Relaxed structures: NaO

Films of NaO with (110) faces were cut to different thicknesses. Each has the bulk's composition, and bare surfaces. The in-plane lattice was held at the bulk's, and all atoms relaxed.

NaO (Cmce), relaxed in HSE06:
{"group": "Cmce", "cell": {"a": 5.985, "b": 6.14, "c": 5.632}, "sites": [["Na", "8e", 0.25, 0.1557, 0.75], ["O", "8f", 0, 0.0942, 0.4165]]}

NaO (Cmce), relaxed in r2SCAN+D3(BJ)-ATM:
{"group": "Cmce", "cell": {"a": 5.947, "b": 6.122, "c": 5.508}, "sites": [["Na", "8e", 0.25, 0.1527, 0.75], ["O", "8f", 0, 0.0973, 0.4148]]}

The (110) surface of NaO (Cmce), 4.3 Å film, relaxed in HSE06:
8
Lattice="5.6329 0 0 0 4.2867 0 0 0 15.9685" pbc="T T F"
Na 1.612 1.778 6.537
O 2.357 3.955 6.578
Na 4.119 2.69 7.355
O 3.178 0.472 7.539
O 0.362 1.923 8.429
Na 1.302 3.992 8.613
Na 4.428 0.618 9.431
O 5.173 2.728 9.39

The (110) surface of NaO (Cmce), 4.3 Å film, relaxed in PBEsol:
8
Lattice="5.5937 0 0 0 4.2971 0 0 0 15.9685" pbc="T T F"
Na 1.588 1.779 6.527
O 2.325 3.961 6.566
Na 4.101 2.703 7.347
O 3.173 0.482 7.523
O 0.376 1.919 8.445
Na 1.304 3.996 8.621
Na 4.385 0.622 9.441
O 5.122 2.737 9.403

The (110) surface of NaO (Cmce), 4.3 Å film, relaxed in r2SCAN:
8
Lattice="5.5521 0 0 0 4.2834 0 0 0 15.9685" pbc="T T F"
Na 1.573 1.762 6.522
O 2.298 3.933 6.568
Na 4.074 2.697 7.349
O 3.159 0.486 7.513
O 0.383 1.908 8.456
Na 1.298 3.98 8.62
Na 4.349 0.632 9.446
O 5.074 2.745 9.4

The (110) surface of NaO (Cmce), 4.3 Å film, relaxed in r2SCAN+D3(BJ)-ATM:
8
Lattice="5.5085 0 0 0 4.2675 0 0 0 15.9685" pbc="T T F"
Na 1.55 1.755 6.518
O 2.276 3.917 6.562
Na 4.048 2.684 7.346
O 3.142 0.486 7.499
O 0.388 1.899 8.469
Na 1.294 3.968 8.623
O 5.03 2.736 9.407
Na 4.305 0.63 9.451

The (110) surface of NaO (Cmce), 6.4 Å film, relaxed in HSE06:
12
Lattice="5.6329 0 0 0 4.2867 0 0 0 18.1164" pbc="T T F"
Na 1.652 1.767 6.527
O 2.35 3.927 6.594
O 3.309 0.488 7.369
Na 4.184 2.682 7.385
O 0.422 1.903 8.582
Na 1.391 4.031 8.661
Na 4.242 0.559 9.455
O 5.211 2.687 9.534
Na 1.449 1.907 10.732
O 2.324 4.101 10.747
O 3.283 0.663 11.522
Na 3.981 2.823 11.59

The (110) surface of NaO (Cmce), 6.4 Å film, relaxed in PBEsol:
12
Lattice="5.5937 0 0 0 4.2971 0 0 0 18.1164" pbc="T T F"
Na 1.627 1.771 6.514
O 2.322 3.938 6.58
O 3.297 0.497 7.364
Na 4.156 2.695 7.381
O 0.428 1.899 8.579
Na 1.384 4.035 8.658
Na 4.209 0.566 9.458
O 5.166 2.702 9.537
Na 1.437 1.905 10.735
O 2.297 4.103 10.753
O 3.272 0.663 11.536
Na 3.967 2.83 11.603

The (110) surface of NaO (Cmce), 6.4 Å film, relaxed in r2SCAN:
12
Lattice="5.5521 0 0 0 4.2834 0 0 0 18.1164" pbc="T T F"
Na 1.601 1.747 6.509
O 2.299 3.902 6.581
O 3.262 0.497 7.373
Na 4.119 2.685 7.394
O 0.433 1.886 8.582
Na 1.373 4.015 8.656
Na 4.179 0.571 9.46
O 5.119 2.7 9.535
Na 1.433 1.901 10.722
O 2.29 4.089 10.743
O 3.253 0.684 11.536
Na 3.951 2.839 11.608

The (110) surface of NaO (Cmce), 6.4 Å film, relaxed in r2SCAN+D3(BJ)-ATM:
12
Lattice="5.5085 0 0 0 4.2675 0 0 0 18.1164" pbc="T T F"
Na 1.575 1.739 6.506
O 2.276 3.887 6.576
O 3.238 0.495 7.37
Na 4.088 2.673 7.394
O 0.435 1.878 8.584
Na 1.366 4 8.656
Na 4.143 0.569 9.461
O 5.074 2.691 9.532
Na 1.421 1.896 10.723
O 2.271 4.074 10.746
O 3.232 0.682 11.541
Na 3.934 2.829 11.61

The (110) surface of NaO (Cmce), 8.6 Å film, relaxed in HSE06:
16
Lattice="5.6329 0 0 0 4.2867 0 0 0 20.2644" pbc="T T F"
Na 1.625 1.769 6.537
O 2.329 3.93 6.595
O 3.268 0.49 7.396
Na 4.164 2.686 7.365
O 0.422 1.895 8.582
Na 1.371 4.03 8.668
Na 4.2 0.56 9.488
O 5.154 2.695 9.462
Na 1.384 1.937 10.776
O 2.337 4.088 10.802
Na 4.187 2.754 11.596
O 3.238 0.601 11.682
O 0.452 2.006 12.868
Na 1.347 4.097 12.9
Na 4.441 0.728 13.728
O 5.145 2.853 13.67

The (110) surface of NaO (Cmce), 8.6 Å film, relaxed in PBEsol:
16
Lattice="5.5937 0 0 0 4.2971 0 0 0 20.2644" pbc="T T F"
Na 1.602 1.774 6.521
O 2.303 3.943 6.578
O 3.257 0.501 7.389
Na 4.138 2.701 7.359
O 0.429 1.895 8.579
Na 1.365 4.036 8.663
Na 4.172 0.569 9.49
O 5.108 2.709 9.465
Na 1.375 1.934 10.774
O 2.312 4.09 10.8
Na 4.162 2.764 11.602
O 3.226 0.607 11.686
O 0.46 2.002 12.876
Na 1.341 4.099 12.905
Na 4.399 0.729 13.744
O 5.1 2.857 13.687

The (110) surface of NaO (Cmce), 8.6 Å film, relaxed in r2SCAN:
16
Lattice="5.5521 0 0 0 4.2834 0 0 0 20.2644" pbc="T T F"
Na 1.582 1.744 6.521
O 2.282 3.902 6.585
O 3.231 0.493 7.399
Na 4.107 2.685 7.373
O 0.43 1.874 8.583
Na 1.358 4.008 8.666
Na 4.146 0.57 9.497
O 5.072 2.705 9.472
Na 1.37 1.924 10.767
O 2.296 4.073 10.792
Na 4.134 2.77 11.598
O 3.206 0.621 11.681
O 0.455 2.001 12.865
Na 1.331 4.094 12.892
Na 4.358 0.751 13.743
O 5.058 2.877 13.679

The (110) surface of NaO (Cmce), 8.6 Å film, relaxed in r2SCAN+D3(BJ)-ATM:
16
Lattice="5.5085 0 0 0 4.2675 0 0 0 20.2644" pbc="T T F"
Na 1.558 1.737 6.521
O 2.261 3.886 6.583
O 3.21 0.492 7.397
Na 4.077 2.672 7.377
O 0.432 1.865 8.588
Na 1.351 3.992 8.668
Na 4.114 0.569 9.498
O 5.03 2.696 9.475
Na 1.36 1.917 10.766
O 2.276 4.057 10.79
Na 4.106 2.761 11.597
O 3.186 0.62 11.676
O 0.455 1.994 12.867
Na 1.323 4.081 12.887
Na 4.313 0.749 13.744
O 5.015 2.867 13.681

The (110) surface of NaO (Cmce), 10.7 Å film, relaxed in HSE06:
20
Lattice="5.6329 0 0 0 4.2867 0 0 0 22.4123" pbc="T T F"
Na 1.654 1.765 6.538
O 2.357 3.925 6.596
O 3.3 0.486 7.393
Na 4.194 2.682 7.371
O 0.448 1.893 8.585
Na 1.403 4.026 8.671
Na 4.237 0.56 9.472
O 5.195 2.698 9.476
Na 1.408 1.934 10.785
O 2.333 4.078 10.815
O 3.3 0.612 11.598
Na 4.225 2.756 11.627
O 0.438 1.993 12.936
Na 1.396 4.13 12.94
Na 4.23 0.665 13.741
O 5.184 2.798 13.828
Na 1.439 2.008 15.042
O 2.333 4.205 15.02
O 3.276 0.765 15.816
Na 3.979 2.926 15.874

The (110) surface of NaO (Cmce), 10.7 Å film, relaxed in PBEsol:
20
Lattice="5.5937 0 0 0 4.2971 0 0 0 22.4123" pbc="T T F"
Na 1.635 1.773 6.519
O 2.334 3.941 6.576
O 3.292 0.499 7.383
Na 4.171 2.7 7.362
O 0.457 1.895 8.577
Na 1.399 4.034 8.662
Na 4.21 0.571 9.472
O 5.152 2.714 9.477
Na 1.4 1.934 10.781
O 2.307 4.084 10.81
O 3.287 0.618 11.602
Na 4.194 2.768 11.631
O 0.441 1.988 12.935
Na 1.384 4.131 12.94
Na 4.194 0.668 13.75
O 5.137 2.807 13.835
O 2.302 4.203 15.03
Na 1.423 2.002 15.051
O 3.259 0.761 15.836
Na 3.959 2.929 15.893

The (110) surface of NaO (Cmce), 10.7 Å film, relaxed in r2SCAN:
20
Lattice="5.5521 0 0 0 4.2834 0 0 0 22.4123" pbc="T T F"
Na 1.606 1.739 6.523
O 2.306 3.896 6.586
O 3.257 0.487 7.396
Na 4.132 2.679 7.38
O 0.454 1.871 8.588
Na 1.384 4.003 8.668
Na 4.173 0.566 9.484
O 5.104 2.702 9.487
Na 1.39 1.918 10.777
O 2.297 4.059 10.801
O 3.255 0.628 11.611
Na 4.162 2.769 11.636
O 0.448 1.985 12.925
Na 1.379 4.121 12.929
Na 4.168 0.684 13.744
O 5.098 2.816 13.824
Na 1.42 2.008 15.032
O 2.295 4.199 15.016
O 3.246 0.791 15.826
Na 3.946 2.948 15.89

The (110) surface of NaO (Cmce), 10.7 Å film, relaxed in r2SCAN+D3(BJ)-ATM:
20
Lattice="5.5085 0 0 0 4.2675 0 0 0 22.4123" pbc="T T F"
Na 1.58 1.73 6.526
O 2.283 3.879 6.589
O 3.234 0.486 7.398
Na 4.099 2.666 7.389
O 0.453 1.861 8.598
Na 1.374 3.986 8.673
Na 4.138 0.564 9.49
O 5.059 2.692 9.493
Na 1.378 1.909 10.777
O 2.278 4.043 10.799
O 3.231 0.627 11.613
Na 4.131 2.76 11.635
O 0.45 1.977 12.92
Na 1.37 4.106 12.923
Na 4.134 0.684 13.739
O 5.055 2.808 13.815
Na 1.409 2.003 15.024
O 2.275 4.184 15.014
O 3.225 0.79 15.824
Na 3.928 2.939 15.886
